Relaxed surfaces of ScWO4 (Cmmm)

Miller indices refer to the conventional cell with roughly a = 6.6 Å, b = 6.8 Å, c = 3.2 Å. A slab's termination, or an adsorbate's site, needn't be the most stable one. Unless it was free, the lattice is the bulk crystal's, which may come from another functional.

A (010) slab with H added as an adsorbate (1 H, 48 O, 12 Sc and 12 W atoms, net moment 1 μB), relaxed in r2SCAN+U with the first 24 atoms held:
73
Lattice="6.3938 0 0 0 13.0924 0 0 0 24.1113" pbc="T T F"
O 0.019 3.276 6.245
O 3.17 3.276 6.245
O 3.211 9.822 6.243
O 6.371 9.823 6.243
O 1.595 1.254 7.248
W 1.594 3.275 7.215
O 4.791 7.799 7.241
W 4.791 9.821 7.211
O 4.791 11.842 7.246
O 1.594 5.296 7.253
O 4.791 1.362 7.386
O 4.791 5.187 7.39
O 1.594 7.91 7.397
O 1.595 11.734 7.399
Sc 3.194 0.003 7.546
Sc 6.389 0.003 7.545
W 4.791 3.275 7.488
Sc 3.194 6.548 7.545
Sc 6.389 6.549 7.545
W 1.594 9.822 7.484
O 0.031 3.272 8.707
O 3.158 3.272 8.707
O 3.239 9.82 8.704
O 6.344 9.82 8.704
O 6.378 0 9.557
O 3.195 6.555 9.56
O 6.38 6.553 9.56
O 3.201 13.089 9.557
O 1.606 1.876 10.802
O 4.795 1.884 10.832
Sc 0.011 3.269 10.827
Sc 3.192 3.276 10.829
O 1.603 4.665 10.777
O 4.798 4.657 10.797
W 1.587 6.538 10.793
W 4.785 6.544 10.796
O 1.589 8.424 10.799
O 4.794 8.425 10.838
Sc 3.19 9.821 10.801
Sc 6.388 9.826 10.799
O 1.597 11.197 10.767
O 4.788 11.199 10.824
W 1.59 13.091 10.796
W 4.786 13.088 10.804
O 0.002 13.064 12.037
O 3.179 13.074 12.041
O 3.189 6.525 12.052
O 6.382 6.513 12.053
O 0.136 3.308 12.893
O 3.199 3.357 12.918
O 0.02 9.834 12.905
O 3.138 9.815 12.901
Sc 3.095 6.632 14.041
Sc 3.132 0.02 14.057
Sc 0.03 6.589 14.051
W 4.773 9.831 14.131
Sc 0.009 13.081 14.051
O 4.78 1.225 14.236
W 4.785 3.163 14.18
O 4.775 7.892 14.212
O 1.549 1.277 14.268
O 1.548 7.841 14.294
O 4.755 11.715 14.262
W 1.571 3.291 14.373
O 1.568 5.314 14.365
W 1.573 9.852 14.386
O 1.588 11.819 14.371
O 4.739 5.31 14.687
O 3.068 3.222 15.407
O 6.356 3.28 15.396
O 3.145 9.781 15.365
O 6.392 9.805 15.369
H 4.698 5.152 15.641

A (010) slab with H added as an adsorbate (1 H, 48 O, 12 Sc and 12 W atoms, net moment 1 μB), relaxed in r2SCAN+U with the first 24 atoms held:
73
Lattice="6.3938 0 0 0 13.0924 0 0 0 24.1113" pbc="T T F"
O 0.019 3.276 6.245
O 3.17 3.276 6.245
O 3.211 9.822 6.243
O 6.371 9.823 6.243
O 1.595 1.254 7.248
W 1.594 3.275 7.215
O 4.791 7.799 7.241
W 4.791 9.821 7.211
O 4.791 11.842 7.246
O 1.594 5.296 7.253
O 4.791 1.362 7.386
O 4.791 5.187 7.39
O 1.594 7.91 7.397
O 1.595 11.734 7.399
Sc 3.194 0.003 7.546
Sc 6.389 0.003 7.545
W 4.791 3.275 7.488
Sc 3.194 6.548 7.545
Sc 6.389 6.549 7.545
W 1.594 9.822 7.484
O 0.031 3.272 8.707
O 3.158 3.272 8.707
O 3.239 9.82 8.704
O 6.344 9.82 8.704
O 3.198 0.011 9.554
O 6.376 0.016 9.555
O 3.188 6.556 9.561
O 6.377 6.553 9.562
W 1.587 0.006 10.797
W 4.783 0.006 10.804
O 1.613 1.891 10.809
O 4.796 1.898 10.827
Sc 0.013 3.274 10.81
Sc 3.201 3.282 10.818
O 1.61 4.666 10.786
O 4.799 4.66 10.792
W 1.578 6.545 10.798
W 4.778 6.551 10.802
O 1.584 8.428 10.799
O 4.79 8.431 10.835
Sc 3.185 9.83 10.802
Sc 6.384 9.835 10.799
O 1.592 11.208 10.754
O 4.785 11.21 10.815
O 3.176 13.084 12.034
O 6.393 13.079 12.032
O 3.183 6.531 12.053
O 6.374 6.51 12.056
O 0.186 3.319 12.893
O 3.105 9.836 12.89
O 0.013 9.874 12.895
O 3.275 3.379 12.957
Sc 3.051 6.694 14.042
Sc 6.37 0.038 14.054
Sc 3.139 0.059 14.056
Sc 6.374 6.58 14.067
O 4.757 7.926 14.138
W 4.753 9.857 14.113
O 4.737 11.737 14.239
O 4.763 1.248 14.252
O 1.543 1.314 14.254
W 1.552 3.315 14.291
O 1.552 5.332 14.343
O 1.482 7.862 14.3
W 4.723 3.262 14.37
W 1.542 9.891 14.382
O 1.568 11.852 14.389
O 4.657 5.439 14.881
O 3.123 9.781 15.348
O 3.024 3.266 15.432
O 6.275 3.306 15.395
O 6.358 9.835 15.364
H 4.547 5.386 15.839

A (010) slab with H added as an adsorbate (1 H, 48 O, 12 Sc and 12 W atoms, net moment 1 μB), relaxed in r2SCAN+U with the first 24 atoms held:
73
Lattice="6.3938 0 0 0 13.0924 0 0 0 24.1113" pbc="T T F"
O 0.019 3.276 6.245
O 3.17 3.276 6.245
O 3.211 9.822 6.243
O 6.371 9.823 6.243
O 1.595 1.254 7.248
W 1.594 3.275 7.215
O 4.791 7.799 7.241
W 4.791 9.821 7.211
O 4.791 11.842 7.246
O 1.594 5.296 7.253
O 4.791 1.362 7.386
O 4.791 5.187 7.39
O 1.594 7.91 7.397
O 1.595 11.734 7.399
Sc 3.194 0.003 7.546
Sc 6.389 0.003 7.545
W 4.791 3.275 7.488
Sc 3.194 6.548 7.545
Sc 6.389 6.549 7.545
W 1.594 9.822 7.484
O 0.031 3.272 8.707
O 3.158 3.272 8.707
O 3.239 9.82 8.704
O 6.344 9.82 8.704
O 0.003 0.011 9.557
O 3.19 0.002 9.557
O 3.2 6.563 9.561
O 6.39 6.565 9.562
W 1.598 0.002 10.803
W 4.794 0.003 10.798
O 1.597 1.888 10.85
O 4.776 1.886 10.794
Sc 3.186 3.283 10.826
Sc 6.382 3.27 10.838
O 1.587 4.67 10.808
O 4.788 4.671 10.763
W 4.797 6.544 10.8
W 1.598 6.55 10.794
O 1.598 8.436 10.799
O 4.795 8.431 10.843
Sc 3.199 9.828 10.795
Sc 6.392 9.828 10.795
O 1.598 11.205 10.781
O 4.795 11.204 10.803
O 3.203 13.072 12.04
O 6.387 13.072 12.036
O 0.009 6.529 12.058
O 3.19 6.529 12.055
O 6.243 3.322 12.889
O 3.206 3.407 12.918
O 0.042 9.838 12.903
O 3.184 9.837 12.904
Sc 3.274 6.63 14.047
Sc 0.025 0.019 14.053
Sc 3.207 0.023 14.057
O 1.613 1.277 14.146
Sc 6.374 6.637 14.056
W 4.812 9.878 14.124
W 1.606 3.204 14.155
O 4.817 7.935 14.228
O 4.825 1.268 14.319
O 1.629 7.822 14.307
O 4.809 11.747 14.261
W 4.819 3.299 14.392
O 4.837 5.349 14.404
W 1.619 9.842 14.391
O 1.619 11.835 14.376
O 1.633 5.302 14.668
O 0.039 3.268 15.392
O 3.312 3.252 15.406
O 0.043 9.812 15.364
O 3.192 9.815 15.369
H 1.659 5.177 15.628

A (010) slab with H added as an adsorbate (1 H, 48 O, 12 Sc and 12 W atoms, net moment 1 μB), relaxed in r2SCAN+U with the first 24 atoms held:
73
Lattice="6.3938 0 0 0 13.0924 0 0 0 24.1113" pbc="T T F"
O 0.019 3.276 6.245
O 3.17 3.276 6.245
O 3.211 9.822 6.243
O 6.371 9.823 6.243
O 1.595 1.254 7.248
W 1.594 3.275 7.215
O 4.791 7.799 7.241
W 4.791 9.821 7.211
O 4.791 11.842 7.246
O 1.594 5.296 7.253
O 4.791 1.362 7.386
O 4.791 5.187 7.39
O 1.594 7.91 7.397
O 1.595 11.734 7.399
Sc 3.194 0.003 7.546
Sc 6.389 0.003 7.545
W 4.791 3.275 7.488
Sc 3.194 6.548 7.545
Sc 6.389 6.549 7.545
W 1.594 9.822 7.484
O 0.031 3.272 8.707
O 3.158 3.272 8.707
O 3.239 9.82 8.704
O 6.344 9.82 8.704
O 3.203 0.005 9.558
O 6.39 0.004 9.558
O 3.213 6.565 9.557
O 6.376 6.565 9.557
W 1.604 0.002 10.799
W 4.8 0.005 10.802
O 1.593 1.88 10.821
O 4.789 1.892 10.837
Sc 0.004 3.281 10.843
Sc 3.181 3.285 10.846
O 1.591 4.679 10.752
O 4.791 4.664 10.809
W 4.798 6.547 10.797
W 1.6 6.552 10.782
O 1.593 8.439 10.783
Sc 3.196 9.827 10.788
Sc 6.392 9.833 10.798
O 1.601 11.2 10.775
O 4.791 11.206 10.813
O 4.796 8.428 10.851
O 0.02 6.526 12.047
O 3.178 6.534 12.045
O 0.007 13.06 12.037
O 3.196 13.063 12.04
O 0.076 3.372 12.922
O 3.033 3.412 12.912
O 0.017 9.834 12.905
O 3.178 9.818 12.903
Sc 3.256 6.625 14.032
Sc 6.366 6.589 14.036
Sc 0.028 13.088 14.048
W 4.771 9.855 14.134
Sc 3.208 13.09 14.053
O 1.62 1.239 14.239
O 4.824 1.273 14.2
W 4.802 3.285 14.163
O 4.826 7.905 14.238
O 4.796 5.302 14.303
O 1.601 7.8 14.28
O 4.814 11.729 14.3
O 1.62 11.8 14.346
W 1.622 3.169 14.395
W 1.573 9.815 14.381
O 1.64 5.312 14.762
O 0.1 3.229 15.399
O 3.205 3.201 15.399
O 0.031 9.786 15.377
O 3.17 9.776 15.356
H 1.657 5.314 15.729

A (010) slab with H added as an adsorbate (1 H, 48 O, 12 Sc and 12 W atoms, net moment 1 μB), relaxed in r2SCAN+U with the first 24 atoms held:
73
Lattice="6.3938 0 0 0 13.0924 0 0 0 24.1113" pbc="T T F"
O 0.019 3.276 6.245
O 3.17 3.276 6.245
O 3.211 9.822 6.243
O 6.371 9.823 6.243
O 1.595 1.254 7.248
W 1.594 3.275 7.215
O 4.791 7.799 7.241
W 4.791 9.821 7.211
O 4.791 11.842 7.246
O 1.594 5.296 7.253
O 4.791 1.362 7.386
O 4.791 5.187 7.39
O 1.594 7.91 7.397
O 1.595 11.734 7.399
Sc 3.194 0.003 7.546
Sc 6.389 0.003 7.545
W 4.791 3.275 7.488
Sc 3.194 6.548 7.545
Sc 6.389 6.549 7.545
W 1.594 9.822 7.484
O 0.031 3.272 8.707
O 3.158 3.272 8.707
O 3.239 9.82 8.704
O 6.344 9.82 8.704
O 3.198 6.555 9.559
O 6.383 6.55 9.559
O 3.195 13.085 9.56
O 6.385 13.082 9.559
W 1.593 0 10.808
W 4.789 0.002 10.805
O 1.587 1.881 10.796
O 4.783 1.888 10.802
Sc 3.174 3.271 10.802
Sc 6.389 3.274 10.828
O 1.591 4.668 10.801
O 4.781 4.66 10.807
W 1.594 6.549 10.802
W 4.788 6.547 10.806
O 1.6 8.438 10.779
O 4.799 8.437 10.826
Sc 0.003 9.822 10.83
Sc 3.206 9.816 10.755
O 1.607 11.2 10.796
O 4.793 11.201 10.841
O 3.19 0.004 12.048
O 6.388 0 12.041
O 6.39 6.552 12.038
O 3.189 6.562 12.051
O 3.123 3.263 12.901
O 6.391 3.276 12.909
O 0.089 9.802 12.945
O 3.17 9.752 12.902
Sc 6.392 6.527 14.049
Sc 3.162 0.009 14.075
W 4.687 3.269 14.142
Sc 3.169 6.561 14.079
Sc 0.007 13.078 14.061
O 4.78 5.183 14.234
W 4.713 9.825 14.158
O 1.58 11.809 14.245
O 1.585 1.277 14.342
O 4.799 1.364 14.254
O 1.604 5.275 14.337
O 1.553 7.831 14.291
W 1.635 9.812 14.266
O 4.779 11.804 14.329
W 1.49 3.274 14.403
O 4.804 7.829 14.418
O 3.129 3.272 15.358
O 6.382 3.289 15.417
O 3.018 9.872 15.435
O 6.389 9.86 15.535
H 6.337 9.172 16.205

A (010) slab with H added as an adsorbate (1 H, 48 O, 12 Sc and 12 W atoms, net moment 1 μB), relaxed in r2SCAN+U with the first 24 atoms held:
73
Lattice="6.3938 0 0 0 13.0924 0 0 0 24.1113" pbc="T T F"
O 0.019 3.276 6.245
O 3.17 3.276 6.245
O 3.211 9.822 6.243
O 6.371 9.823 6.243
O 1.595 1.254 7.248
W 1.594 3.275 7.215
O 4.791 7.799 7.241
W 4.791 9.821 7.211
O 4.791 11.842 7.246
O 1.594 5.296 7.253
O 4.791 1.362 7.386
O 4.791 5.187 7.39
O 1.594 7.91 7.397
O 1.595 11.734 7.399
Sc 3.194 0.003 7.546
Sc 6.389 0.003 7.545
W 4.791 3.275 7.488
Sc 3.194 6.548 7.545
Sc 6.389 6.549 7.545
W 1.594 9.822 7.484
O 0.031 3.272 8.707
O 3.158 3.272 8.707
O 3.239 9.82 8.704
O 6.344 9.82 8.704
O 3.191 -0.001 9.556
O 6.386 0.002 9.555
O 6.385 6.546 9.556
O 3.193 6.552 9.557
W 1.59 0.003 10.801
W 4.787 0.001 10.796
O 1.594 1.883 10.796
O 4.794 1.894 10.805
Sc 0.004 3.275 10.817
Sc 3.186 3.273 10.806
O 1.597 4.668 10.798
O 4.792 4.657 10.809
W 1.591 6.547 10.799
W 4.787 6.549 10.797
O 1.59 8.439 10.796
O 4.791 8.431 10.811
Sc 3.194 9.82 10.778
Sc 6.383 9.822 10.838
O 1.594 11.203 10.8
O 4.788 11.211 10.815
O 3.191 0.01 12.04
O 3.191 6.549 12.044
O 6.386 6.553 12.033
O 6.384 13.091 12.033
O 0.079 3.276 12.92
O 3.159 3.268 12.911
O 3.2 9.802 12.888
O 6.357 9.818 12.952
Sc 6.375 6.555 14.039
Sc 6.373 13.072 14.042
Sc 3.173 0.029 14.054
Sc 3.176 6.531 14.058
O 1.553 1.348 14.208
W 4.673 3.273 14.155
O 1.564 5.198 14.201
W 1.577 9.817 14.232
W 4.662 9.823 14.198
O 4.767 11.749 14.228
O 1.576 7.796 14.345
O 4.785 7.894 14.255
O 1.589 11.839 14.304
O 4.794 1.285 14.355
W 1.442 3.274 14.406
O 4.786 5.263 14.351
O 2.966 3.272 15.393
O 3.171 9.826 15.406
O 0.038 3.28 15.504
O 6.275 9.862 15.515
H 6.247 9.609 16.439

A (010) slab with H added as an adsorbate (1 H, 48 O, 12 Sc and 12 W atoms, net moment 1 μB), relaxed in r2SCAN+U with the first 24 atoms held:
73
Lattice="6.3938 0 0 0 13.0924 0 0 0 24.1113" pbc="T T F"
O 0.019 3.276 6.245
O 3.17 3.276 6.245
O 3.211 9.822 6.243
O 6.371 9.823 6.243
O 1.595 1.254 7.248
W 1.594 3.275 7.215
O 4.791 7.799 7.241
W 4.791 9.821 7.211
O 4.791 11.842 7.246
O 1.594 5.296 7.253
O 4.791 1.362 7.386
O 4.791 5.187 7.39
O 1.594 7.91 7.397
O 1.595 11.734 7.399
Sc 3.194 0.003 7.546
Sc 6.389 0.003 7.545
W 4.791 3.275 7.488
Sc 3.194 6.548 7.545
Sc 6.389 6.549 7.545
W 1.594 9.822 7.484
O 0.031 3.272 8.707
O 3.158 3.272 8.707
O 3.239 9.82 8.704
O 6.344 9.82 8.704
O 3.19 0 9.558
O 6.387 0.003 9.557
O 6.384 6.549 9.557
O 3.192 6.552 9.557
W 1.59 0.002 10.801
W 4.787 0.001 10.797
O 1.595 1.883 10.8
O 4.793 1.892 10.807
Sc 0.005 3.274 10.819
Sc 3.186 3.274 10.806
O 1.596 4.666 10.798
O 4.794 4.657 10.806
W 1.59 6.547 10.799
W 4.786 6.548 10.798
O 1.592 8.437 10.799
O 4.789 8.432 10.816
Sc 3.194 9.821 10.78
Sc 6.382 9.821 10.842
O 1.593 11.205 10.799
O 4.79 11.21 10.816
O 3.191 0.007 12.044
O 3.19 6.541 12.044
O 6.385 6.551 12.035
O 6.384 13.091 12.036
O 0.081 3.274 12.922
O 3.164 3.275 12.908
O 3.197 9.822 12.889
O 6.359 9.82 12.952
Sc 6.373 6.566 14.042
Sc 6.373 13.08 14.042
Sc 3.169 0.027 14.057
Sc 3.168 6.523 14.056
O 1.557 1.35 14.205
W 4.67 3.275 14.156
O 1.555 5.2 14.203
O 4.77 7.894 14.234
W 1.574 9.821 14.233
W 4.657 9.821 14.201
O 4.773 11.748 14.236
O 1.583 7.8 14.328
O 1.583 11.842 14.328
O 4.791 1.288 14.366
W 1.438 3.275 14.408
O 4.792 5.262 14.364
O 2.964 3.276 15.391
O 3.17 9.821 15.411
O 0.043 3.275 15.513
O 6.269 9.818 15.51
H 6.246 9.833 16.467

A (010) slab with H added as an adsorbate (1 H, 48 O, 12 Sc and 12 W atoms, net moment 1 μB), relaxed in r2SCAN+U with the first 24 atoms held:
73
Lattice="6.3938 0 0 0 13.0924 0 0 0 24.1113" pbc="T T F"
O 0.019 3.276 6.245
O 3.17 3.276 6.245
O 3.211 9.822 6.243
O 6.371 9.823 6.243
O 1.595 1.254 7.248
W 1.594 3.275 7.215
O 4.791 7.799 7.241
W 4.791 9.821 7.211
O 4.791 11.842 7.246
O 1.594 5.296 7.253
O 4.791 1.362 7.386
O 4.791 5.187 7.39
O 1.594 7.91 7.397
O 1.595 11.734 7.399
Sc 3.194 0.003 7.546
Sc 6.389 0.003 7.545
W 4.791 3.275 7.488
Sc 3.194 6.548 7.545
Sc 6.389 6.549 7.545
W 1.594 9.822 7.484
O 0.031 3.272 8.707
O 3.158 3.272 8.707
O 3.239 9.82 8.704
O 6.344 9.82 8.704
O 3.191 -0.001 9.559
O 6.393 0.001 9.558
O 6.389 6.547 9.558
O 3.195 6.551 9.559
W 1.595 0.002 10.803
W 4.792 0.002 10.8
O 1.592 1.883 10.809
O 4.788 1.891 10.797
Sc 3.182 3.273 10.796
Sc 6.393 3.274 10.825
O 1.594 4.666 10.807
O 4.787 4.658 10.802
W 1.596 6.547 10.799
W 4.792 6.547 10.803
O 1.594 8.438 10.804
O 4.793 8.43 10.809
Sc 3.199 9.819 10.776
Sc 6.385 9.822 10.839
O 1.597 11.203 10.809
O 4.791 11.211 10.811
O 3.197 0.009 12.046
O 6.387 0.003 12.04
O 3.195 6.548 12.049
O 6.39 6.547 12.04
O 3.146 3.267 12.903
O 6.386 3.274 12.915
O 3.249 9.801 12.887
O 6.353 9.817 12.947
Sc 0.025 6.544 14.048
Sc 3.162 0.009 14.061
Sc 3.166 6.545 14.064
Sc 0.026 13.08 14.05
W 4.679 3.271 14.15
W 1.608 9.815 14.211
W 4.695 9.822 14.209
O 1.596 11.817 14.245
O 1.595 1.277 14.321
O 4.811 1.356 14.277
O 4.805 5.191 14.275
O 1.605 5.264 14.308
O 1.586 7.815 14.29
O 4.809 7.882 14.31
O 4.793 11.757 14.286
W 1.474 3.271 14.402
O 0.005 3.278 15.439
O 3.124 3.272 15.353
O 3.179 9.827 15.402
O 6.322 9.86 15.513
H 6.314 9.591 16.432

A (010) slab (48 O, 12 Sc and 12 W atoms), relaxed in r2SCAN+U with the first 24 atoms held:
72
Lattice="6.3938 0 0 0 13.0924 0 0 0 24.1113" pbc="T T F"
O 0.019 3.276 6.245
O 3.17 3.276 6.245
O 3.211 9.822 6.243
O 6.371 9.823 6.243
O 1.595 1.254 7.248
W 1.594 3.275 7.215
O 4.791 7.799 7.241
W 4.791 9.821 7.211
O 4.791 11.842 7.246
O 1.594 5.296 7.253
O 4.791 1.362 7.386
O 4.791 5.187 7.39
O 1.594 7.91 7.397
O 1.595 11.734 7.399
Sc 3.194 0.003 7.546
Sc 6.389 0.003 7.545
W 4.791 3.275 7.488
Sc 3.194 6.548 7.545
Sc 6.389 6.549 7.545
W 1.594 9.822 7.484
O 0.031 3.272 8.707
O 3.158 3.272 8.707
O 3.239 9.82 8.704
O 6.344 9.82 8.704
O 3.195 0.004 9.559
O 6.383 0.004 9.559
O 3.198 6.548 9.559
O 6.381 6.548 9.559
W 1.592 0.002 10.803
W 4.788 0.001 10.801
O 1.596 1.884 10.799
O 4.794 1.892 10.814
Sc 0.006 3.274 10.819
Sc 3.186 3.275 10.803
O 1.597 4.666 10.796
O 4.795 4.657 10.813
W 1.592 6.547 10.801
W 4.788 6.549 10.802
O 1.593 8.434 10.779
O 4.786 8.433 10.827
Sc 3.188 9.821 10.794
Sc 6.386 9.821 10.813
O 1.593 11.208 10.779
O 4.786 11.209 10.826
O 3.188 0.004 12.048
O 3.188 6.545 12.048
O 6.39 6.553 12.042
O 6.389 13.088 12.043
O 0.089 3.275 12.919
O 3.167 3.275 12.909
O 0.014 9.822 12.906
O 3.123 9.821 12.903
Sc 3.174 0.025 14.063
Sc 3.174 6.526 14.062
Sc 6.384 6.559 14.051
W 4.723 9.822 14.128
Sc 6.383 13.084 14.051
O 1.563 1.348 14.199
W 4.678 3.275 14.154
O 1.563 5.201 14.199
O 4.779 7.906 14.218
O 4.779 11.736 14.219
O 4.795 1.284 14.358
W 1.449 3.275 14.402
O 4.795 5.266 14.357
O 1.597 7.8 14.359
W 1.535 9.822 14.398
O 1.597 11.843 14.359
O 2.972 3.275 15.388
O 3.149 9.821 15.358
O 6.389 9.821 15.384
O 0.048 3.275 15.501
